Relaxed structures: Fd-3m YPt2(110) on Fm-3m GeTe(111)

3 cells of YPt2(110) on 8 of GeTe(111), with [001] along [1-21]; the film is strained by +3.9% and −4.6% in the plane and +1.3% along its normal. The learned potential PET-MAD placed the film on the substrate, for up to three pairs of terminations. DFT then relaxed up to 6 Å on each side of the interface, with the rest of the substrate held and the rest of the film rigid, and the same atoms of each slab alone.

The interface (56 Ge, 60 Pt, 56 Te and 30 Y atoms), relaxed in r2SCAN+rVV10:
202
Lattice="0 7.2808 0 -16.8142 0 0 0 0 51.2" pbc="T T F"
Ge -14.698 6.057 6.716
Ge -10.495 6.057 6.716
Ge -6.291 6.057 6.716
Ge -2.088 6.057 6.716
Te -14.709 1.146 8.106
Te -10.505 1.146 8.106
Te -6.301 1.146 8.106
Te -2.098 1.146 8.106
Te -16.8 4.823 8.088
Te -12.596 4.823 8.088
Te -8.393 4.823 8.088
Te -4.189 4.823 8.088
Ge -16.806 0.042 9.641
Ge -12.603 0.042 9.641
Ge -8.399 0.042 9.641
Ge -4.196 0.042 9.641
Ge -14.708 3.708 10.159
Ge -10.504 3.708 10.159
Ge -6.301 3.708 10.159
Ge -2.097 3.708 10.159
Te -16.81 2.41 11.624
Te -12.607 2.41 11.624
Te -8.403 2.41 11.624
Te -4.2 2.41 11.624
Te -14.711 6.015 11.709
Te -10.508 6.015 11.709
Te -6.304 6.015 11.709
Te -2.101 6.015 11.709
Ge -14.713 1.214 13.391
Ge -10.509 1.214 13.391
Ge -6.305 1.214 13.391
Ge -2.102 1.214 13.391
Ge -12.611 4.854 13.391
Ge -8.407 4.854 13.391
Ge -4.204 4.854 13.391
Ge 0 4.854 13.391
Te -12.611 0 15.107
Te -8.407 0 15.107
Te -4.204 0 15.107
Te 0 0 15.107
Te -14.713 3.64 15.107
Te -10.509 3.64 15.107
Te -6.305 3.64 15.107
Te -2.102 3.64 15.107
Ge -12.611 2.427 16.823
Ge -8.407 2.427 16.823
Ge -4.204 2.427 16.823
Ge 0 2.427 16.823
Ge -14.713 6.067 16.823
Ge -10.509 6.067 16.823
Ge -6.305 6.067 16.823
Ge -2.102 6.067 16.823
Te -14.713 1.214 18.539
Te -10.509 1.214 18.539
Te -6.305 1.214 18.539
Te -2.102 1.214 18.539
Te -12.611 4.854 18.539
Te -8.407 4.854 18.539
Te -4.204 4.854 18.539
Te 0 4.854 18.539
Ge -12.611 0 20.255
Ge -8.407 0 20.255
Ge -4.204 0 20.255
Ge 0 0 20.255
Ge -14.713 3.64 20.255
Ge -10.509 3.64 20.255
Ge -6.305 3.64 20.255
Ge -2.102 3.64 20.255
Te -12.611 2.427 21.971
Te -8.407 2.427 21.971
Te -4.204 2.427 21.971
Te 0 2.427 21.971
Te -14.713 6.067 21.971
Te -10.509 6.067 21.971
Te -6.305 6.067 21.971
Te -2.102 6.067 21.971
Ge -14.713 1.214 23.687
Ge -10.509 1.214 23.687
Ge -6.305 1.214 23.687
Ge -2.102 1.214 23.687
Ge -12.611 4.854 23.687
Ge -8.407 4.854 23.687
Ge -4.204 4.854 23.687
Ge 0 4.854 23.687
Te -16.791 7.272 25.343
Te -4.228 7.272 25.343
Te -12.612 0.008 25.371
Te -8.407 0.008 25.372
Te -2.103 3.594 25.382
Te -14.652 3.658 25.393
Te -6.368 3.657 25.393
Te -10.51 3.606 25.5
Ge -12.651 2.471 26.987
Ge -8.369 2.471 26.987
Ge -4.149 2.423 27.135
Ge -0.058 2.423 27.135
Ge -14.943 6.135 27.246
Ge -10.51 6.13 27.174
Ge -6.075 6.137 27.247
Ge -2.103 6.077 27.198
Te -2.104 1.304 28.561
Te -12.635 4.858 28.69
Te -8.386 4.86 28.691
Te -4.12 4.857 28.844
Te -0.085 4.857 28.844
Te -10.518 1.036 29.198
Te -5.813 1.035 29.248
Te -15.213 1.038 29.251
Ge -10.509 3.843 30.254
Y -2.105 6.606 30.838
Y -13.268 6.801 31.026
Y -7.753 6.8 31.031
Pt -16.097 6.463 31.052
Pt -4.928 6.463 31.052
Pt -10.511 6.594 31.183
Ge -13.294 2.611 31.662
Ge -7.73 2.614 31.658
Ge -2.105 2.578 31.659
Pt -14.767 4.486 32.432
Pt -11.862 4.521 32.421
Pt -9.161 4.526 32.423
Pt -6.257 4.483 32.436
Pt -3.576 4.51 32.372
Pt -0.634 4.509 32.371
Y -16.121 1.699 32.451
Y -4.903 1.699 32.452
Y -10.507 1.691 32.635
Pt -16.101 6.408 33.802
Pt -4.93 6.407 33.804
Pt -10.515 6.348 33.915
Pt -13.296 2.938 34.111
Pt -7.736 2.932 34.109
Pt -2.106 2.972 34.096
Y -2.108 5.842 34.654
Y -13.343 5.774 34.779
Y -7.687 5.769 34.785
Pt -14.753 1.044 35.238
Pt -6.279 1.042 35.24
Pt -3.539 1.046 35.24
Pt -0.678 1.045 35.244
Y -16.157 3.789 35.204
Y -4.871 3.788 35.205
Pt -11.9 1.015 35.27
Pt -9.129 1.012 35.271
Y -10.517 3.801 35.277
Pt -16.123 6.42 36.535
Pt -4.904 6.42 36.535
Pt -10.515 6.439 36.592
Pt -2.111 2.709 36.749
Pt -13.321 2.703 36.761
Pt -7.713 2.704 36.76
Y -13.318 0.056 37.954
Y -7.714 0.056 37.954
Y -2.109 0.056 37.954
Y -16.12 1.849 37.954
Y -10.516 1.849 37.954
Y -4.911 1.849 37.954
Pt -14.719 4.596 37.957
Pt -11.916 4.594 37.952
Pt -9.114 4.596 37.957
Pt -6.311 4.594 37.952
Pt -3.509 4.596 37.957
Pt -0.706 4.594 37.952
Pt -16.123 6.462 39.235
Pt -10.518 6.462 39.235
Pt -4.913 6.462 39.235
Pt -13.317 2.835 39.395
Pt -7.712 2.835 39.395
Pt -2.107 2.835 39.395
Pt -14.711 0.957 40.639
Pt -11.916 0.963 40.639
Pt -9.106 0.957 40.639
Pt -6.311 0.963 40.639
Pt -3.502 0.957 40.639
Pt -0.707 0.963 40.639
Y -16.118 3.661 40.602
Y -10.513 3.661 40.602
Y -4.909 3.661 40.602
Y -13.316 5.516 40.683
Y -7.711 5.516 40.683
Y -2.106 5.516 40.683
Pt -16.124 6.327 41.892
Pt -10.519 6.327 41.892
Pt -4.914 6.327 41.892
Pt -13.314 2.245 42.537
Pt -7.709 2.245 42.537
Pt -2.104 2.245 42.537
Pt -14.685 4.436 43.096
Pt -11.94 4.43 43.1
Pt -9.081 4.436 43.096
Pt -6.336 4.43 43.1
Pt -3.476 4.436 43.096
Pt -0.731 4.43 43.1
Y -16.11 1.797 43.401
Y -10.505 1.797 43.401
Y -4.9 1.797 43.401
Y -13.303 6.98 43.808
Y -7.698 6.98 43.808
Y -2.094 6.98 43.808
Pt -16.107 6.561 44.486
Pt -10.503 6.561 44.486
Pt -4.898 6.561 44.486

The strained slab of Fd-3m YPt2(110) alone (60 Pt and 30 Y atoms), relaxed in r2SCAN+rVV10:
90
Lattice="0 7.2808 0 -16.8142 0 0 0 0 26.88" pbc="T T F"
Pt -16.116 6.449 6.903
Pt -10.513 6.449 6.903
Pt -4.908 6.448 6.903
Y -13.314 6.908 7.581
Y -7.71 6.906 7.577
Y -2.104 6.907 7.578
Y -16.117 1.694 8.037
Y -10.513 1.694 8.037
Y -4.908 1.693 8.037
Pt -11.941 4.345 8.302
Pt -9.084 4.349 8.304
Pt -6.336 4.343 8.301
Pt -3.479 4.349 8.305
Pt -0.732 4.344 8.301
Pt -14.689 4.351 8.305
Pt -13.317 2.139 8.767
Pt -7.712 2.136 8.764
Pt -2.107 2.136 8.765
Pt -16.127 6.268 9.483
Pt -10.518 6.268 9.483
Pt -4.916 6.268 9.483
Pt -14.71 0.941 10.728
Pt -11.926 0.944 10.733
Pt -9.106 0.943 10.729
Pt -6.321 0.946 10.733
Pt -3.501 0.941 10.728
Pt -0.716 0.947 10.734
Y -13.319 5.47 10.714
Y -7.714 5.471 10.712
Y -2.11 5.471 10.713
Y -16.122 3.632 10.831
Y -10.516 3.632 10.831
Y -4.912 3.632 10.831
Pt -13.323 2.79 12.049
Pt -7.718 2.791 12.049
Pt -2.115 2.791 12.049
Pt -16.12 6.432 12.122
Pt -10.516 6.432 12.122
Pt -4.911 6.432 12.122
Y -13.322 0.038 13.47
Y -7.717 0.038 13.47
Y -2.112 0.038 13.47
Y -16.124 1.831 13.47
Y -10.519 1.831 13.47
Y -4.914 1.831 13.47
Pt -14.722 4.578 13.474
Pt -11.919 4.577 13.468
Pt -9.117 4.578 13.474
Pt -6.314 4.577 13.468
Pt -3.513 4.578 13.474
Pt -0.71 4.577 13.468
Pt -16.126 6.444 14.751
Pt -10.521 6.444 14.751
Pt -4.917 6.444 14.751
Pt -13.32 2.817 14.912
Pt -7.715 2.817 14.912
Pt -2.111 2.817 14.912
Y -16.122 3.643 16.118
Y -10.517 3.643 16.118
Y -4.912 3.643 16.118
Pt -14.714 0.939 16.155
Pt -11.92 0.945 16.155
Pt -9.11 0.939 16.155
Pt -6.315 0.945 16.155
Pt -3.505 0.939 16.155
Pt -0.71 0.945 16.155
Y -13.319 5.498 16.199
Y -7.715 5.498 16.199
Y -2.11 5.498 16.199
Pt -16.127 6.309 17.409
Pt -10.522 6.309 17.409
Pt -4.918 6.309 17.409
Pt -13.317 2.227 18.054
Pt -7.712 2.227 18.054
Pt -2.108 2.227 18.054
Pt -14.689 4.418 18.612
Pt -11.944 4.412 18.616
Pt -9.084 4.418 18.612
Pt -6.339 4.412 18.616
Pt -3.479 4.418 18.612
Pt -0.734 4.412 18.616
Y -16.113 1.779 18.917
Y -10.508 1.779 18.917
Y -4.904 1.779 18.917
Y -13.306 6.963 19.324
Y -7.702 6.963 19.324
Y -2.097 6.963 19.324
Pt -16.111 6.543 20.002
Pt -10.506 6.543 20.002
Pt -4.901 6.543 20.002

The interface (56 Ge, 60 Pt, 56 Te and 30 Y atoms), relaxed in r2SCAN+rVV10:
202
Lattice="0 7.2808 0 -16.8142 0 0 0 0 50.4" pbc="T T F"
Ge -14.698 6.057 6.831
Ge -10.495 6.057 6.831
Ge -6.291 6.057 6.831
Ge -2.088 6.057 6.831
Te -14.709 1.146 8.221
Te -10.505 1.146 8.221
Te -6.301 1.146 8.221
Te -2.098 1.146 8.221
Te -16.8 4.823 8.203
Te -12.596 4.823 8.203
Te -8.393 4.823 8.203
Te -4.189 4.823 8.203
Ge -16.806 0.042 9.756
Ge -12.603 0.042 9.756
Ge -8.399 0.042 9.756
Ge -4.196 0.042 9.756
Ge -14.708 3.708 10.274
Ge -10.504 3.708 10.274
Ge -6.301 3.708 10.274
Ge -2.097 3.708 10.274
Te -16.81 2.41 11.738
Te -12.607 2.41 11.738
Te -8.403 2.41 11.738
Te -4.2 2.41 11.738
Te -14.711 6.015 11.824
Te -10.508 6.015 11.824
Te -6.304 6.015 11.824
Te -2.101 6.015 11.824
Ge -14.713 1.214 13.506
Ge -10.509 1.214 13.506
Ge -6.305 1.214 13.506
Ge -2.102 1.214 13.506
Ge -12.611 4.854 13.506
Ge -8.407 4.854 13.506
Ge -4.204 4.854 13.506
Ge 0 4.854 13.506
Te -12.611 0 15.222
Te -8.407 0 15.222
Te -4.204 0 15.222
Te 0 0 15.222
Te -14.713 3.64 15.222
Te -10.509 3.64 15.222
Te -6.305 3.64 15.222
Te -2.102 3.64 15.222
Ge -12.611 2.427 16.938
Ge -8.407 2.427 16.938
Ge -4.204 2.427 16.938
Ge 0 2.427 16.938
Ge -14.713 6.067 16.938
Ge -10.509 6.067 16.938
Ge -6.305 6.067 16.938
Ge -2.102 6.067 16.938
Te -14.713 1.214 18.654
Te -10.509 1.214 18.654
Te -6.305 1.214 18.654
Te -2.102 1.214 18.654
Te -12.611 4.854 18.654
Te -8.407 4.854 18.654
Te -4.204 4.854 18.654
Te 0 4.854 18.654
Ge -12.611 0 20.37
Ge -8.407 0 20.37
Ge -4.204 0 20.37
Ge 0 0 20.37
Ge -14.713 3.64 20.37
Ge -10.509 3.64 20.37
Ge -6.305 3.64 20.37
Ge -2.102 3.64 20.37
Te -12.611 2.427 22.086
Te -8.407 2.427 22.086
Te -4.204 2.427 22.086
Te 0 2.427 22.086
Te -14.713 6.067 22.086
Te -10.509 6.067 22.086
Te -6.305 6.067 22.086
Te -2.102 6.067 22.086
Ge -14.713 1.214 23.802
Ge -10.509 1.214 23.802
Ge -6.305 1.214 23.802
Ge -2.102 1.214 23.802
Ge -12.611 4.854 23.802
Ge -8.407 4.854 23.802
Ge -4.204 4.854 23.802
Ge 0 4.854 23.802
Te -8.409 7.237 25.445
Te -12.644 0.043 25.461
Te -4.173 0.04 25.461
Te -0.002 0.023 25.49
Te -10.605 3.586 25.554
Te -6.212 3.584 25.555
Te -14.784 3.673 25.574
Te -2.033 3.673 25.573
Ge -0.002 2.534 27.112
Ge -2.119 6.049 27.113
Ge -14.7 6.052 27.106
Ge -10.539 6.148 27.263
Ge -6.281 6.145 27.263
Ge -12.438 2.465 27.351
Ge -8.409 2.451 27.444
Ge -4.38 2.462 27.353
Te 0 4.941 28.735
Te -8.412 4.98 28.656
Te -12.568 4.964 28.915
Te -4.255 4.955 28.915
Te -10.469 1.174 28.958
Te -6.35 1.173 28.955
Te -14.684 0.612 29.888
Te -2.157 0.607 29.892
Ge -14.879 3.449 30.394
Ge -1.93 3.451 30.386
Ge -10.77 4.11 30.871
Ge -6.07 4.113 30.869
Pt -8.422 5.183 31.227
Pt -11.053 1.676 31.44
Pt -5.799 1.679 31.442
Pt -0.013 1.716 31.352
Pt -13.835 5.775 31.373
Pt -3.001 5.766 31.377
Y -0.014 6.101 31.592
Y -8.426 1.072 32.236
Pt -12.575 3.78 32.723
Pt -4.274 3.781 32.731
Pt -15.419 3.718 32.764
Pt -1.43 3.716 32.765
Y -11.2 6.448 32.841
Y -5.649 6.449 32.837
Y -14.099 1.011 32.857
Y -2.748 1.011 32.857
Pt -9.778 3.699 33.175
Pt -7.07 3.699 33.172
Pt -8.423 5.895 33.841
Pt -11.4 1.835 34.138
Pt -5.453 1.834 34.138
Pt -14.037 5.522 34.129
Pt -2.809 5.522 34.13
Pt -0.016 1.937 34.169
Y -0.01 4.853 35.231
Pt -4.229 0.016 35.548
Pt -15.37 0.141 35.519
Pt -9.828 0.079 35.527
Pt -6.991 0.053 35.526
Pt -1.456 0.125 35.518
Y -8.414 2.683 35.519
Pt -12.591 7.274 35.547
Y -14.091 2.848 35.566
Y -2.742 2.847 35.567
Y -11.246 4.561 35.563
Y -5.584 4.563 35.558
Pt -11.23 1.883 36.861
Pt -5.625 1.883 36.861
Pt -0.02 1.883 36.861
Pt -14.029 5.522 36.861
Pt -8.424 5.522 36.861
Pt -2.819 5.522 36.861
Y -14.03 0.956 38.228
Y -8.426 0.956 38.228
Y -2.821 0.956 38.228
Pt -15.43 3.702 38.226
Pt -12.629 3.703 38.232
Pt -9.826 3.702 38.226
Pt -7.024 3.703 38.232
Pt -4.221 3.702 38.226
Pt -1.419 3.703 38.232
Y -11.228 6.444 38.228
Y -5.623 6.444 38.228
Y -0.019 6.444 38.228
Pt -11.228 1.878 39.601
Pt -5.624 1.878 39.601
Pt -0.019 1.878 39.601
Pt -14.034 5.528 39.601
Pt -8.429 5.528 39.601
Pt -2.824 5.528 39.601
Y -14.017 2.817 40.818
Y -8.412 2.817 40.818
Y -2.807 2.817 40.818
Y -11.215 4.581 40.817
Y -5.611 4.581 40.817
Y -0.006 4.581 40.817
Pt -12.61 0.046 40.928
Pt -7.005 0.046 40.928
Pt -1.401 0.046 40.928
Pt -15.413 0.08 40.928
Pt -9.808 0.08 40.928
Pt -4.204 0.08 40.928
Pt -11.228 1.577 42.655
Pt -5.623 1.577 42.655
Pt -0.018 1.577 42.655
Pt -14.033 5.837 42.659
Pt -8.428 5.837 42.659
Pt -2.823 5.837 42.659
Pt -15.428 3.701 43.236
Pt -12.627 3.708 43.235
Pt -9.823 3.701 43.236
Pt -7.022 3.708 43.235
Pt -4.218 3.701 43.236
Pt -1.417 3.708 43.235
Y -14.025 1.131 43.608
Y -8.42 1.131 43.608
Y -2.816 1.131 43.608
Y -11.225 6.28 43.602
Y -5.621 6.28 43.602
Y -0.016 6.28 43.602

The strained slab of Fd-3m YPt2(110) alone (60 Pt and 30 Y atoms), relaxed in r2SCAN+rVV10:
90
Lattice="0 7.2808 0 -16.8142 0 0 0 0 25.6" pbc="T T F"
Pt -11.229 1.556 6.791
Pt -5.623 1.556 6.792
Pt -0.019 1.556 6.791
Pt -14.03 5.864 6.792
Pt -8.425 5.865 6.792
Pt -2.821 5.864 6.792
Y -14.029 1.1 7.814
Y -8.423 1.102 7.811
Y -2.818 1.099 7.817
Y -11.226 6.321 7.815
Y -5.622 6.32 7.814
Y -0.016 6.319 7.81
Pt -15.432 3.706 7.982
Pt -12.63 3.715 7.984
Pt -9.827 3.706 7.982
Pt -7.025 3.715 7.984
Pt -4.222 3.706 7.983
Pt -1.42 3.714 7.984
Pt -11.234 1.954 9.38
Pt -5.63 1.954 9.38
Pt -0.025 1.954 9.38
Pt -14.04 5.466 9.38
Pt -8.435 5.466 9.38
Pt -2.83 5.466 9.38
Pt -15.426 0.079 10.681
Pt -12.624 0.061 10.678
Pt -9.821 0.079 10.681
Pt -7.019 0.06 10.678
Pt -4.216 0.079 10.681
Pt -1.414 0.061 10.678
Y -14.03 2.803 10.703
Y -8.425 2.802 10.702
Y -2.82 2.803 10.704
Y -11.227 4.617 10.702
Y -5.623 4.617 10.701
Y -0.018 4.618 10.7
Pt -11.236 1.891 12.055
Pt -5.631 1.891 12.055
Pt -0.026 1.891 12.055
Pt -14.035 5.53 12.055
Pt -8.43 5.53 12.055
Pt -2.825 5.53 12.055
Y -14.037 0.964 13.422
Y -8.432 0.964 13.422
Y -2.827 0.964 13.422
Pt -15.437 3.71 13.42
Pt -12.635 3.711 13.425
Pt -9.832 3.71 13.42
Pt -7.03 3.711 13.425
Pt -4.227 3.71 13.42
Pt -1.425 3.711 13.425
Y -11.234 6.452 13.422
Y -5.63 6.452 13.422
Y -0.025 6.452 13.422
Pt -11.235 1.885 14.795
Pt -5.63 1.885 14.795
Pt -0.025 1.885 14.795
Pt -14.04 5.535 14.795
Pt -8.435 5.535 14.795
Pt -2.83 5.535 14.795
Y -14.023 2.824 16.012
Y -8.418 2.824 16.012
Y -2.813 2.824 16.012
Y -11.222 4.588 16.011
Y -5.617 4.588 16.011
Y -0.012 4.588 16.011
Pt -15.419 0.087 16.122
Pt -12.616 0.053 16.122
Pt -9.815 0.087 16.122
Pt -7.011 0.053 16.122
Pt -4.21 0.087 16.122
Pt -1.407 0.053 16.122
Pt -11.234 1.584 17.849
Pt -5.63 1.584 17.849
Pt -0.025 1.584 17.849
Pt -14.039 5.845 17.853
Pt -8.434 5.845 17.853
Pt -2.83 5.845 17.853
Pt -15.434 3.709 18.43
Pt -12.633 3.716 18.429
Pt -9.829 3.709 18.43
Pt -7.028 3.716 18.429
Pt -4.224 3.709 18.43
Pt -1.424 3.716 18.429
Y -14.031 1.139 18.802
Y -8.427 1.139 18.802
Y -2.822 1.139 18.802
Y -11.232 6.287 18.796
Y -5.627 6.287 18.796
Y -0.022 6.287 18.796

The interface (56 Ge, 60 Pt, 56 Te and 30 Y atoms), relaxed in r2SCAN+rVV10:
202
Lattice="0 7.2808 0 -16.8142 0 0 0 0 50.4" pbc="T T F"
Ge -14.698 6.057 6.539
Ge -10.495 6.057 6.539
Ge -6.291 6.057 6.539
Ge -2.088 6.057 6.539
Te -14.709 1.146 7.929
Te -10.505 1.146 7.929
Te -6.301 1.146 7.929
Te -2.098 1.146 7.929
Te -16.8 4.823 7.911
Te -12.596 4.823 7.911
Te -8.393 4.823 7.911
Te -4.189 4.823 7.911
Ge -16.806 0.042 9.464
Ge -12.603 0.042 9.464
Ge -8.399 0.042 9.464
Ge -4.196 0.042 9.464
Ge -14.708 3.708 9.982
Ge -10.504 3.708 9.982
Ge -6.301 3.708 9.982
Ge -2.097 3.708 9.982
Te -16.81 2.41 11.447
Te -12.607 2.41 11.447
Te -8.403 2.41 11.447
Te -4.2 2.41 11.447
Te -14.711 6.015 11.532
Te -10.508 6.015 11.532
Te -6.304 6.015 11.532
Te -2.101 6.015 11.532
Ge -14.713 1.214 13.214
Ge -10.509 1.214 13.214
Ge -6.305 1.214 13.214
Ge -2.102 1.214 13.214
Ge -12.611 4.854 13.214
Ge -8.407 4.854 13.214
Ge -4.204 4.854 13.214
Ge 0 4.854 13.214
Te -12.611 0 14.93
Te -8.407 0 14.93
Te -4.204 0 14.93
Te 0 0 14.93
Te -14.713 3.64 14.93
Te -10.509 3.64 14.93
Te -6.305 3.64 14.93
Te -2.102 3.64 14.93
Ge -12.611 2.427 16.646
Ge -8.407 2.427 16.646
Ge -4.204 2.427 16.646
Ge 0 2.427 16.646
Ge -14.713 6.067 16.646
Ge -10.509 6.067 16.646
Ge -6.305 6.067 16.646
Ge -2.102 6.067 16.646
Te -14.713 1.214 18.362
Te -10.509 1.214 18.362
Te -6.305 1.214 18.362
Te -2.102 1.214 18.362
Te -12.611 4.854 18.362
Te -8.407 4.854 18.362
Te -4.204 4.854 18.362
Te 0 4.854 18.362
Ge -12.611 0 20.078
Ge -8.407 0 20.078
Ge -4.204 0 20.078
Ge 0 0 20.078
Ge -14.713 3.64 20.078
Ge -10.509 3.64 20.078
Ge -6.305 3.64 20.078
Ge -2.102 3.64 20.078
Te -12.611 2.427 21.794
Te -8.407 2.427 21.794
Te -4.204 2.427 21.794
Te 0 2.427 21.794
Te -14.713 6.067 21.794
Te -10.509 6.067 21.794
Te -6.305 6.067 21.794
Te -2.102 6.067 21.794
Ge -14.713 1.214 23.51
Ge -10.509 1.214 23.51
Ge -6.305 1.214 23.51
Ge -2.102 1.214 23.51
Ge -12.611 4.854 23.51
Ge -8.407 4.854 23.51
Ge -4.204 4.854 23.51
Ge 0 4.854 23.51
Te -12.639 0.007 25.189
Te -4.182 0.013 25.187
Te -14.692 3.581 25.241
Te -10.513 3.649 25.243
Te -2.129 3.577 25.236
Te -6.313 3.654 25.243
Te -0.001 7.212 25.208
Te -8.407 0.071 25.252
Ge -10.683 6.093 26.732
Ge -6.139 6.101 26.728
Ge -8.391 2.391 26.999
Ge -16.811 2.563 26.989
Ge -14.879 6.091 27.032
Ge -1.929 6.089 27.012
Ge -12.717 2.51 27.05
Ge -4.1 2.497 27.05
Te -8.397 5.143 28.433
Te -12.59 4.949 28.568
Te -4.227 4.96 28.56
Te -14.736 1.089 28.731
Te -2.099 1.08 28.704
Te -0.011 4.825 28.663
Te -10.502 1.212 28.914
Te -6.329 1.206 28.935
Ge -10.372 3.924 29.821
Ge -6.412 3.95 29.856
Ge -14.152 3.506 30.723
Ge -2.78 3.477 30.724
Y -0.055 2.363 30.822
Y -8.481 7.12 31.133
Y -14.141 0.174 31.709
Y -2.824 0.167 31.661
Y -11.205 1.929 31.908
Y -5.764 1.913 31.938
Pt -9.857 4.546 32.118
Pt -7.129 4.545 32.117
Pt -12.621 4.849 32.101
Pt -4.361 4.819 32.064
Pt -15.566 5.003 32.138
Pt -1.413 5.003 32.137
Pt -0.084 7.268 32.537
Pt -8.488 2.313 32.702
Pt -14.149 2.805 33.084
Pt -2.833 2.799 33.088
Pt -11.065 6.685 33.072
Pt -5.883 6.657 33.094
Y -0.081 3.63 34.346
Pt -12.705 1.048 34.432
Pt -4.257 1.036 34.443
Y -8.484 5.803 34.427
Pt -15.471 1.02 34.553
Pt -1.497 1.029 34.558
Y -11.307 3.9 34.625
Y -5.66 3.902 34.621
Y -14.147 5.617 34.566
Y -2.83 5.626 34.551
Pt -9.922 1.202 34.667
Pt -7.045 1.205 34.657
Pt -8.485 3.075 35.783
Pt -0.081 6.496 35.846
Pt -14.057 2.87 35.887
Pt -2.924 2.875 35.887
Pt -11.335 6.592 35.898
Pt -5.648 6.594 35.905
Y -14.093 0.197 37.234
Y -8.489 0.197 37.234
Y -2.884 0.197 37.234
Y -11.291 1.99 37.234
Y -5.686 1.99 37.234
Y -0.081 1.99 37.234
Pt -15.494 4.737 37.238
Pt -12.691 4.736 37.233
Pt -9.889 4.737 37.238
Pt -7.086 4.736 37.233
Pt -4.284 4.737 37.238
Pt -1.482 4.736 37.233
Pt -14.091 2.915 38.6
Pt -8.487 2.915 38.6
Pt -2.882 2.915 38.6
Pt -11.293 6.557 38.6
Pt -5.688 6.557 38.6
Pt -0.083 6.557 38.6
Pt -15.492 1.095 39.964
Pt -12.691 1.097 39.968
Pt -9.887 1.095 39.964
Pt -7.086 1.097 39.968
Pt -4.283 1.095 39.964
Pt -1.482 1.097 39.968
Y -11.288 3.809 39.97
Y -5.684 3.809 39.97
Y -0.079 3.809 39.97
Y -14.094 5.656 39.968
Y -8.489 5.656 39.968
Y -2.884 5.656 39.968
Pt -11.29 6.51 41.247
Pt -5.685 6.51 41.247
Pt -0.08 6.51 41.247
Pt -14.094 2.96 41.252
Pt -8.489 2.96 41.252
Pt -2.884 2.96 41.252
Pt -15.495 4.737 42.634
Pt -12.69 4.737 42.633
Pt -9.89 4.737 42.634
Pt -7.086 4.737 42.633
Pt -4.286 4.737 42.634
Pt -1.481 4.737 42.633
Y -14.092 0.038 42.957
Y -8.487 0.038 42.957
Y -2.882 0.038 42.957
Y -11.292 2.155 42.96
Y -5.687 2.155 42.96
Y -0.082 2.155 42.96
Pt -14.095 2.607 43.863
Pt -8.49 2.607 43.863
Pt -2.885 2.607 43.863
Pt -11.293 6.873 43.859
Pt -5.688 6.873 43.859
Pt -0.084 6.873 43.859

The strained slab of Fd-3m YPt2(110) alone (60 Pt and 30 Y atoms), relaxed in r2SCAN+rVV10:
90
Lattice="0 7.2808 0 -16.8142 0 0 0 0 25.6" pbc="T T F"
Y -14.077 0.033 6.867
Y -8.473 0.033 6.867
Y -2.868 0.033 6.867
Y -11.275 2.144 6.864
Y -5.67 2.144 6.863
Y -0.065 2.144 6.864
Pt -15.487 4.724 7.095
Pt -12.685 4.733 7.095
Pt -9.883 4.724 7.095
Pt -7.08 4.733 7.095
Pt -4.278 4.724 7.095
Pt -1.476 4.733 7.095
Pt -14.075 2.641 7.829
Pt -8.47 2.64 7.829
Pt -2.865 2.64 7.829
Pt -11.274 6.818 7.823
Pt -5.669 6.818 7.823
Pt -0.065 6.818 7.823
Pt -12.9 0.904 9.48
Pt -7.295 0.905 9.48
Pt -1.691 0.905 9.48
Pt -15.703 1.266 9.478
Pt -10.098 1.266 9.478
Pt -4.493 1.266 9.477
Y -11.423 3.889 9.567
Y -5.818 3.888 9.567
Y -0.214 3.888 9.567
Y -14.226 5.563 9.568
Y -8.621 5.563 9.568
Y -3.017 5.563 9.568
Pt -14.077 2.893 10.802
Pt -8.472 2.893 10.801
Pt -2.868 2.893 10.801
Pt -11.271 6.557 10.8
Pt -5.667 6.557 10.8
Pt -0.062 6.557 10.8
Y -14.094 0.187 12.182
Y -8.489 0.187 12.182
Y -2.885 0.187 12.182
Y -11.292 1.979 12.182
Y -5.687 1.979 12.182
Y -0.082 1.979 12.182
Pt -15.495 4.726 12.186
Pt -12.692 4.725 12.18
Pt -9.89 4.726 12.186
Pt -7.087 4.725 12.18
Pt -4.285 4.726 12.186
Pt -1.482 4.725 12.18
Pt -14.092 2.905 13.548
Pt -8.487 2.905 13.548
Pt -2.883 2.905 13.548
Pt -11.293 6.547 13.548
Pt -5.689 6.547 13.548
Pt -0.084 6.547 13.548
Pt -15.493 1.084 14.912
Pt -12.692 1.086 14.916
Pt -9.888 1.084 14.912
Pt -7.087 1.086 14.916
Pt -4.283 1.084 14.912
Pt -1.482 1.086 14.916
Y -11.289 3.799 14.918
Y -5.684 3.799 14.918
Y -0.08 3.799 14.918
Y -14.094 5.646 14.916
Y -8.49 5.646 14.916
Y -2.885 5.646 14.916
Pt -14.094 2.95 16.199
Pt -8.49 2.95 16.199
Pt -2.885 2.95 16.199
Pt -11.29 6.5 16.195
Pt -5.686 6.5 16.195
Pt -0.081 6.5 16.195
Pt -15.496 4.726 17.582
Pt -12.691 4.727 17.581
Pt -9.891 4.726 17.582
Pt -7.086 4.727 17.581
Pt -4.286 4.726 17.582
Pt -1.481 4.727 17.581
Y -14.092 0.028 17.904
Y -8.487 0.028 17.904
Y -2.883 0.028 17.904
Y -11.293 2.144 17.907
Y -5.688 2.144 17.907
Y -0.083 2.144 17.907
Pt -14.096 2.596 18.811
Pt -8.491 2.596 18.811
Pt -2.886 2.596 18.811
Pt -11.294 6.862 18.807
Pt -5.689 6.862 18.807
Pt -0.084 6.862 18.807
